Relaxed point defects in InGaSnO5 (P2/m)

Each is one defect in a periodic cell, named by the atoms that it adds and removes. Nearby atoms may have rearranged, and its site needn't be the most stable one. Unless it was free, the lattice is the bulk crystal's, which may come from another functional.

In in place of one Sn atom (Ga24In25O120Sn23, charge -1), relaxed in r2SCAN:
192
Lattice="10.9106 -9.6495 -0.0083 -10.9106 -9.6495 0.0083 -9.0339 0 -11.6867" pbc="T T T"
Sn -9.035 -12.867 -11.681
Sn -9.035 -6.432 -11.681
O -7.06 -16.08 -11.381
O -7.063 -12.865 -11.369
O -17.972 -9.65 -11.373
O -7.063 -9.649 -11.369
O -7.063 -6.434 -11.369
O -7.06 -3.22 -11.381
In -5.87 -14.473 -10.787
In -16.782 -11.259 -10.782
In -5.87 -11.257 -10.787
In -16.782 -8.04 -10.782
In -5.87 -8.042 -10.787
In -5.87 -4.826 -10.787
O -13.25 -14.472 -10.715
O -13.248 -11.257 -10.71
O -2.339 -11.259 -10.722
O -13.248 -8.043 -10.71
O -2.339 -8.041 -10.722
O -13.25 -4.827 -10.715
O -9.207 -17.681 -10.352
O -9.208 -1.618 -10.352
O -9.213 -14.474 -10.336
O -9.215 -11.256 -10.328
O -9.215 -8.042 -10.328
O -9.213 -4.825 -10.336
O -4.651 -16.082 -9.934
Ga -13.687 -12.866 -9.91
O -4.652 -12.865 -9.933
Ga -2.778 -12.868 -9.92
O -15.565 -9.65 -9.924
Ga -13.691 -9.65 -9.908
O -4.65 -9.65 -9.931
Ga -2.772 -9.65 -9.913
Ga -13.687 -6.434 -9.91
O -4.652 -6.434 -9.933
Ga -2.778 -6.431 -9.92
O -4.651 -3.218 -9.934
O -6.736 -17.679 -8.696
O -6.736 -14.464 -8.688
O -6.735 -11.254 -8.68
O -6.735 -8.045 -8.679
O -6.737 -4.835 -8.688
O -6.736 -1.62 -8.697
Ga -8.594 -14.473 -8.593
Ga -8.592 -11.256 -8.59
Ga 2.308 -11.255 -8.606
Ga -8.592 -8.043 -8.59
Ga 2.308 -8.044 -8.605
Ga -8.595 -4.826 -8.593
O -1.959 -12.884 -8.262
O -1.948 -9.65 -8.258
O -1.959 -6.415 -8.262
O -12.857 -12.859 -8.249
O -12.856 -9.65 -8.248
O -12.857 -6.441 -8.249
O 1.794 -9.65 -7.857
O -9.121 -16.074 -7.788
In -5.484 -16.084 -7.83
O -9.134 -12.862 -7.779
In -5.471 -12.866 -7.824
In -16.412 -9.65 -7.818
O -9.135 -9.65 -7.775
In -5.462 -9.65 -7.822
O -9.134 -6.437 -7.779
In -5.471 -6.434 -7.824
O -9.121 -3.225 -7.787
In -5.484 -3.216 -7.83
O -4.204 -17.697 -7.443
O -4.2 -14.482 -7.443
O -4.188 -11.261 -7.437
O -4.188 -8.038 -7.437
O -4.2 -4.817 -7.443
O -4.204 -1.602 -7.443
Sn -2.254 -14.48 -6.929
Sn -13.171 -11.256 -6.921
Sn -2.231 -11.265 -6.928
Sn -13.171 -8.043 -6.921
Sn -2.232 -8.034 -6.927
Sn -2.255 -4.819 -6.929
O -0.232 -14.49 -6.412
O -11.144 -11.254 -6.403
O -0.252 -11.334 -6.44
O -11.144 -8.045 -6.403
O -0.252 -7.966 -6.441
O -0.232 -4.809 -6.411
O -6.548 -16.065 -6.023
O -6.572 -12.859 -6.027
O -6.574 -9.65 -6.028
O 4.332 -9.65 -6.031
O -6.572 -6.44 -6.027
O -6.549 -3.234 -6.023
Sn -9.972 -12.862 -5.839
Sn 0.938 -12.864 -5.847
Sn -9.973 -9.649 -5.839
In 0.939 -9.649 -5.847
Sn -9.973 -6.437 -5.839
Sn 0.938 -6.435 -5.848
O -2.462 -16.09 -5.66
O -2.487 -12.883 -5.664
O -13.371 -9.65 -5.65
O -2.457 -9.65 -5.664
O -2.486 -6.416 -5.664
O -2.462 -3.21 -5.66
O -8.803 -14.458 -5.276
O -8.801 -11.254 -5.275
O 2.127 -11.334 -5.251
O -8.801 -8.045 -5.276
O 2.128 -7.965 -5.254
O -8.803 -4.841 -5.276
Sn -6.78 -14.469 -4.758
Sn -6.774 -11.256 -4.757
Sn 4.108 -11.265 -4.767
Sn -6.774 -8.043 -4.757
Sn 4.108 -8.034 -4.768
Sn -6.78 -4.83 -4.758
O -4.846 -17.688 -4.251
O -4.847 -1.611 -4.25
O -4.834 -14.467 -4.244
O -4.831 -11.252 -4.243
O -4.831 -8.047 -4.244
O -4.834 -4.832 -4.244
In -3.564 -16.083 -3.863
O 0.099 -16.087 -3.908
In -3.551 -12.865 -3.856
O 0.086 -12.875 -3.9
O -10.81 -9.65 -3.904
In -3.534 -9.649 -3.86
In 7.338 -9.65 -3.873
In -3.551 -6.434 -3.857
O 0.086 -6.424 -3.9
In -3.564 -3.216 -3.863
O 0.099 -3.213 -3.908
O 0.084 -9.65 -3.837
O -7.088 -12.859 -3.429
O 3.836 -12.885 -3.433
O -7.089 -9.649 -3.43
O 3.825 -9.649 -3.438
O -7.088 -6.44 -3.429
O 3.835 -6.415 -3.433
Ga -0.44 -14.476 -3.094
Ga -11.353 -11.256 -3.089
Ga -0.431 -11.255 -3.091
Ga -11.353 -8.043 -3.089
Ga -0.432 -8.044 -3.09
Ga -0.44 -4.824 -3.094
O -2.3 -17.694 -3.008
O -2.298 -14.485 -2.999
O -2.298 -11.269 -2.991
O -2.298 -8.03 -2.991
O -2.298 -4.814 -2.999
O -2.3 -1.605 -3.008
O -4.382 -16.084 -1.754
Ga -6.257 -12.865 -1.769
O -4.383 -12.867 -1.752
Ga 4.654 -12.868 -1.775
Ga -6.254 -9.649 -1.771
O -4.38 -9.65 -1.754
Ga 4.649 -9.649 -1.782
O 6.526 -9.649 -1.764
Ga -6.257 -6.433 -1.769
O -4.383 -6.432 -1.752
Ga 4.654 -6.431 -1.775
O -4.382 -3.215 -1.754
O 0.181 -17.692 -1.36
O 0.179 -14.474 -1.351
O 0.179 -4.825 -1.351
O 0.181 -1.607 -1.36
O 0.173 -11.268 -1.335
O 0.173 -8.031 -1.335
O 4.216 -14.476 -0.972
O -6.696 -11.256 -0.969
O 4.215 -11.259 -0.973
O -6.697 -8.043 -0.969
O 4.215 -8.04 -0.973
O 4.216 -4.822 -0.972
In -3.164 -14.476 -0.899
In -3.162 -11.259 -0.897
In 7.746 -11.257 -0.908
In -3.162 -8.04 -0.897
In 7.746 -8.042 -0.908
In -3.164 -4.824 -0.899
O -1.971 -16.083 -0.318
O -1.974 -12.869 -0.306
O -1.973 -9.649 -0.305
O 8.94 -9.65 -0.327
O -1.974 -6.43 -0.306
O -1.971 -3.216 -0.318
Sn 0.001 -16.082 -0.006
Sn 0.001 -9.649 0
Sn 0.001 -3.217 -0.006
Sn -0.001 0 -0.001
